Relaxed structures from a DFT study of the etch step (*Si)SiCl3 + HCl(g) → *SiH + SiCl4(g) (HCl breaking the last Si-Si back bond; once the site has reacted with 2 Cl2; Ge in place of one of the site's Si neighbours) on Si(100)-(2×1), with one Cl on each dimer atom

They can include metastable forms and reference structures, such as a clean host or a free molecule. Learned potentials proposed many of the starting structures, and made any amorphous part.

A slab (Cl13GeH17Si55), relaxed in r2SCAN+rVV10 with the first 32 atoms held:
86
Lattice="10.8715 0 0 0 10.8715 0 0 0 30" pbc="T T F"
H 0.805 0.805 6.004
H 6.24 0.804 6
H 1.913 1.913 6.004
H 7.35 1.914 6
H 3.523 3.523 6.004
H 8.958 3.522 6
H 4.63 4.63 6.004
H 10.068 4.632 6
H 0.804 6.24 6
H 6.241 6.241 6.004
H 1.914 7.35 6
H 7.348 7.348 6.004
H 3.522 8.958 6
H 8.959 8.959 6.004
H 4.632 10.068 6
H 10.066 10.066 6.004
Si 0 0 6.927
Si 5.436 0 6.927
Si 2.718 2.718 6.927
Si 8.154 2.718 6.927
Si 0 5.436 6.927
Si 5.436 5.436 6.927
Si 2.718 8.154 6.927
Si 8.154 8.154 6.927
Si 4.077 1.359 8.286
Si 9.513 1.359 8.286
Si 1.359 4.077 8.286
Si 6.795 4.077 8.286
Si 4.077 6.795 8.286
Si 9.513 6.795 8.286
Si 1.359 9.513 8.286
Si 6.795 9.513 8.286
Si 8.146 0.022 9.637
Si 10.858 2.724 9.632
Si 8.101 5.447 9.628
Si 2.709 5.46 9.647
Si 0.058 8.125 9.641
Si 5.408 8.154 9.64
Si 5.459 2.715 9.651
Si 2.745 10.843 9.669
Si 9.568 9.531 10.894
Si 1.395 1.398 10.964
Si 9.416 4.043 10.952
Si 4.127 4.144 10.956
Si 6.739 6.801 10.998
Si 6.784 1.347 11.058
Si 1.409 6.802 11.096
Si 4.056 9.427 11.086
Si 10.734 5.444 12.237
Si 8.18 8.197 12.187
Si 2.821 2.772 12.274
Si 0.063 10.859 12.261
Si 5.379 5.473 12.438
Si 5.448 10.79 12.393
Si 8.135 2.713 12.451
Si 2.784 8.085 12.629
Ge 1.14 3.947 13.541
Si 4.035 1.295 13.641
Si 9.45 6.849 13.601
Si 9.567 1.271 13.672
Si 6.951 9.502 13.679
Si 6.76 4.142 13.772
Si 1.329 9.549 13.786
Si 4.235 6.787 14.107
Si 0.444 2.148 14.921
Si 7.775 5.926 14.943
Si 10.362 8.595 14.879
Si 8.756 10.362 14.919
Si 2.211 0.526 14.952
Si 5.3 2.721 14.958
Cl 1.292 5.674 15.002
Si 6.207 7.762 15.004
Cl 3.582 3.547 15.823
Si 3.524 6.24 16.411
Cl 6.303 1.84 16.484
Cl 3.083 8.239 16.687
Cl 0.071 2.793 16.821
Cl 8.537 5.325 16.752
Cl 10.648 8.074 16.842
Cl 6.281 8.713 16.842
Cl 2.707 0.408 16.941
Cl 8.784 10.87 16.918
Cl 5.326 5.742 17.33
Cl 2.274 5.478 17.922
H 3.558 3.728 18.981
Cl 4.151 2.73 19.539

A slab (Cl13GeH17Si55), relaxed in r2SCAN+rVV10 with the first 32 atoms held:
86
Lattice="10.8715 0 0 0 10.8715 0 0 0 30" pbc="T T F"
H 0.805 0.805 6.004
H 6.24 0.804 6
H 1.913 1.913 6.004
H 7.35 1.914 6
H 3.523 3.523 6.004
H 8.958 3.522 6
H 4.63 4.63 6.004
H 10.068 4.632 6
H 0.804 6.24 6
H 6.241 6.241 6.004
H 1.914 7.35 6
H 7.348 7.348 6.004
H 3.522 8.958 6
H 8.959 8.959 6.004
H 4.632 10.068 6
H 10.066 10.066 6.004
Si 0 0 6.927
Si 5.436 0 6.927
Si 2.718 2.718 6.927
Si 8.154 2.718 6.927
Si 0 5.436 6.927
Si 5.436 5.436 6.927
Si 2.718 8.154 6.927
Si 8.154 8.154 6.927
Si 4.077 1.359 8.286
Si 9.513 1.359 8.286
Si 1.359 4.077 8.286
Si 6.795 4.077 8.286
Si 4.077 6.795 8.286
Si 9.513 6.795 8.286
Si 1.359 9.513 8.286
Si 6.795 9.513 8.286
Si 8.146 0.022 9.636
Si 10.858 2.723 9.63
Si 8.099 5.449 9.628
Si 2.711 5.46 9.648
Si 0.059 8.124 9.641
Si 5.408 8.152 9.641
Si 5.458 2.716 9.651
Si 2.746 10.842 9.669
Si 9.413 4.042 10.947
Si 9.569 9.531 10.892
Si 1.397 1.4 10.96
Si 4.129 4.145 10.959
Si 6.737 6.801 11.002
Si 6.783 1.346 11.057
Si 1.412 6.802 11.097
Si 4.056 9.424 11.087
Si 10.734 5.442 12.229
Si 8.181 8.198 12.187
Si 2.818 2.773 12.272
Si 0.065 10.86 12.256
Si 8.137 2.711 12.448
Si 5.377 5.475 12.449
Si 5.448 10.788 12.393
Si 2.787 8.082 12.636
Ge 1.138 3.951 13.537
Si 4.03 1.293 13.636
Si 9.457 6.851 13.595
Si 9.569 1.269 13.667
Si 6.954 9.505 13.68
Si 6.763 4.135 13.773
Si 1.331 9.552 13.783
Si 4.233 6.785 14.13
Si 2.206 0.531 14.949
Si 0.441 2.153 14.916
Si 7.778 5.927 14.928
Si 10.367 8.596 14.877
Si 8.761 10.363 14.92
Si 5.292 2.719 14.952
Cl 1.294 5.675 14.984
Si 6.214 7.762 15.004
Cl 3.592 3.547 15.833
Cl 6.288 1.817 16.48
Si 3.55 6.256 16.453
Cl 8.572 5.357 16.746
Cl 3.133 8.262 16.717
Cl 0.062 2.798 16.815
Cl 10.677 8.086 16.839
Cl 6.332 8.696 16.848
Cl 8.795 0.015 16.912
Cl 2.688 0.413 16.945
Cl 5.359 5.735 17.346
Cl 2.291 5.483 17.911
H 8.046 3.367 18.336
Cl 8.218 2.776 19.462

A slab (Cl13GeH17Si55), relaxed in r2SCAN+rVV10 with the first 32 atoms held:
86
Lattice="10.8715 0 0 0 10.8715 0 0 0 30" pbc="T T F"
H 0.805 0.805 6.004
H 6.24 0.804 6
H 1.913 1.913 6.004
H 7.35 1.914 6
H 3.523 3.523 6.004
H 8.958 3.522 6
H 4.63 4.63 6.004
H 10.068 4.632 6
H 0.804 6.24 6
H 6.241 6.241 6.004
H 1.914 7.35 6
H 7.348 7.348 6.004
H 3.522 8.958 6
H 8.959 8.959 6.004
H 4.632 10.068 6
H 10.066 10.066 6.004
Si 0 0 6.927
Si 5.436 0 6.927
Si 2.718 2.718 6.927
Si 8.154 2.718 6.927
Si 0 5.436 6.927
Si 5.436 5.436 6.927
Si 2.718 8.154 6.927
Si 8.154 8.154 6.927
Si 4.077 1.359 8.286
Si 9.513 1.359 8.286
Si 1.359 4.077 8.286
Si 6.795 4.077 8.286
Si 4.077 6.795 8.286
Si 9.513 6.795 8.286
Si 1.359 9.513 8.286
Si 6.795 9.513 8.286
Si 2.735 -0.001 9.641
Si 5.478 2.674 9.645
Si 10.854 2.736 9.641
Si 8.148 5.424 9.648
Si 2.69 5.457 9.634
Si 0.017 8.144 9.642
Si 5.423 8.164 9.637
Si 8.137 0.02 9.65
Si 4.085 4.069 10.884
Si 9.509 9.513 10.942
Si 1.355 1.373 10.955
Si 9.475 4.043 11.047
Si 6.768 6.789 10.967
Si 4.112 9.546 11.031
Si 6.81 1.343 11.111
Si 1.365 6.808 11.063
Si 10.866 0.01 12.272
Si 2.794 2.717 12.25
Si 5.386 5.387 12.272
Si 8.121 8.176 12.267
Si 10.773 5.479 12.384
Si 2.758 8.204 12.397
Si 8.159 2.708 12.521
Si 5.477 10.817 12.502
Ge 1.297 3.984 13.612
Si 4.287 6.917 13.633
Si 4.029 1.372 13.721
Si 6.723 4.162 13.746
Si 9.376 6.827 13.708
Si 1.327 9.565 13.688
Si 9.575 1.256 13.811
Si 6.812 9.339 13.833
Cl 2.558 5.743 14.723
Si 10.455 8.542 14.863
Si 2.246 0.455 14.958
Si 0.533 2.163 15.037
Si 7.533 6.011 14.967
Si 8.73 10.215 14.997
Si 5.353 2.773 15.054
Si 5.807 7.694 15.241
Cl 6.639 1.583 16.119
Cl 4.249 3.705 16.513
Cl 0.207 7.93 16.734
Cl 8.179 5.327 16.819
Cl 2.825 10.808 16.86
Cl 0.104 2.719 16.959
Cl 8.619 10.358 17.068
Cl 3.475 7.192 18.352
Cl 6.624 7.99 19.012
H 5.842 10.404 19.155
Cl 5.248 0.593 19.57
Si 5.004 6.941 19.655
Cl 5.498 4.987 19.763
Cl 4.457 7.627 21.471

A slab (Cl9GeH17Si54), relaxed in r2SCAN+rVV10 with the first 32 atoms held:
81
Lattice="10.8715 0 0 0 10.8715 0 0 0 30" pbc="T T F"
H 0.805 0.805 6.004
H 6.24 0.804 6
H 1.913 1.913 6.004
H 7.35 1.914 6
H 3.523 3.523 6.004
H 8.958 3.522 6
H 4.63 4.63 6.004
H 10.068 4.632 6
H 0.804 6.24 6
H 6.241 6.241 6.004
H 1.914 7.35 6
H 7.348 7.348 6.004
H 3.522 8.958 6
H 8.959 8.959 6.004
H 4.632 10.068 6
H 10.066 10.066 6.004
Si 0 0 6.927
Si 5.436 0 6.927
Si 2.718 2.718 6.927
Si 8.154 2.718 6.927
Si 0 5.436 6.927
Si 5.436 5.436 6.927
Si 2.718 8.154 6.927
Si 8.154 8.154 6.927
Si 4.077 1.359 8.286
Si 9.513 1.359 8.286
Si 1.359 4.077 8.286
Si 6.795 4.077 8.286
Si 4.077 6.795 8.286
Si 9.513 6.795 8.286
Si 1.359 9.513 8.286
Si 6.795 9.513 8.286
Si 8.137 0.016 9.647
Si 5.459 2.687 9.647
Si 10.866 2.728 9.643
Si 8.16 5.416 9.619
Si 2.698 5.451 9.637
Si 0.022 8.128 9.642
Si 5.419 8.173 9.634
Si 2.726 0.016 9.669
Si 4.091 4.089 10.923
Si 6.816 6.806 10.915
Si 9.527 9.518 10.93
Si 1.383 1.429 11.015
Si 9.464 4.033 11.012
Si 4.082 9.518 11.046
Si 6.79 1.341 11.086
Si 1.354 6.775 11.065
Si 5.468 5.429 12.219
Si 0.015 -0.001 12.268
Si 8.157 8.163 12.258
Si 2.779 2.824 12.37
Si 10.767 5.417 12.366
Si 2.742 8.149 12.42
Si 8.163 2.681 12.481
Si 5.437 10.841 12.479
Si 4.204 6.772 13.637
Si 4.022 1.392 13.744
Si 6.757 4.144 13.698
Si 9.441 6.821 13.698
Si 1.335 9.543 13.695
Si 9.514 1.185 13.772
Ge 1.133 3.955 13.785
Si 6.862 9.426 13.768
H 3.44 5.837 14.481
Si 7.661 5.924 14.947
Si 5.944 7.624 14.938
Si 10.453 8.561 14.893
Si 2.23 0.443 14.958
Si 0.414 2.03 15.015
Si 5.348 2.83 15.035
Si 8.708 10.207 14.987
Cl 1.322 5.37 15.473
Cl 6.593 1.725 16.227
Cl 4.186 3.928 16.317
Cl 0.148 8.125 16.822
Cl 8.161 5.395 16.87
Cl 5.36 8.063 16.861
Cl 2.797 10.849 16.879
Cl 10.821 2.493 16.955
Cl 8.48 10.352 17.034
